Crystal record: Sr3Hg2Mg2P4 (P-3m1)

This crystal was derived from Sr3Ag2Zn2P4 (P-3m1; itself a constructed crystal) by replacing Zn by Mg, then replacing Ag by Hg.

We optimised the atoms and lattice with plane-wave r2SCAN in our DFT code, keeping the symmetry. For comparison we relaxed it with the hybrid HSE06 (our DFT code) and PBEsol (our DFT code).

Computing times, on virtual CPUs of a shared AMD EPYC server
Method | k-points | One run
r2SCAN (our DFT code) | 9×9×2 | 48 s on 1 CPU
r2SCAN (VASP) | 9×9×2 | not given
PBEsol (our DFT code) | 9×9×2 | 23 s on 1 CPU
OFR2 (VASP) | 9×9×2 | not given
r2SCAN+SOC (our DFT code) | 9×9×2 | 52 s on 2 CPUs
HSE06 (our DFT code) | 9×9×2 | 36 s on 8 CPUs
One run is the wall time to compute the 11-atom cell from scratch, at fixed geometry with those k-points, plus any analysis of its bands, orbitals and charges, which differs between methods.

The formation energy's elemental references include orthorhombic P. HSE06 tends to make a metal's bands too wide and its moments too large, so a GGA is often nearer to measurement. The density of states is a broadened average over interpolated bands, and can be 20% or more from the value at the Fermi level itself.

The crystal is trigonal (P-3m1). Its primitive cell in POSCAR format:
Sr3Hg2Mg2P4
1.0
2.1682 0 3.7555
-4.3364 0 0
0 -16.7059 0
P Mg Sr Hg
4 2 3 2
Direct
0.3333 0.6667 0.3986
0.6667 0.3333 0.6014
0.3333 0.6667 0.8297
0.6667 0.3333 0.1703
0.3333 0.6667 0.556
0.6667 0.3333 0.444
0 0 0
0 0 0.2844
0 0 0.7156
0.3333 0.6667 0.122
0.6667 0.3333 0.878

Property | Method and value
Formation energy (eV/atom) | r2SCAN gives −0.863, HSE06 gives −0.788, PBEsol gives −0.760
Volume per atom (Å³) | r2SCAN gives 24.73, HSE06 gives 24.68, PBEsol gives 23.97
Bulk modulus (GPa) | HSE06 gives 52, PBEsol gives 54
Density of states within 0.4 eV of E_F (states/eV per atom) | r2SCAN gives 0.33, HSE06 gives 0.30, PBEsol gives 0.33
Shear modulus (GPa) | HSE06 gives 30, PBEsol gives 32
Debye temperature from elasticity (K) | HSE06 gives 276, PBEsol gives 283

It has no band gap in r2SCAN. It has none in HSE06 either.

At 0 K, r2SCAN finds no imaginary vibration at the zone centre.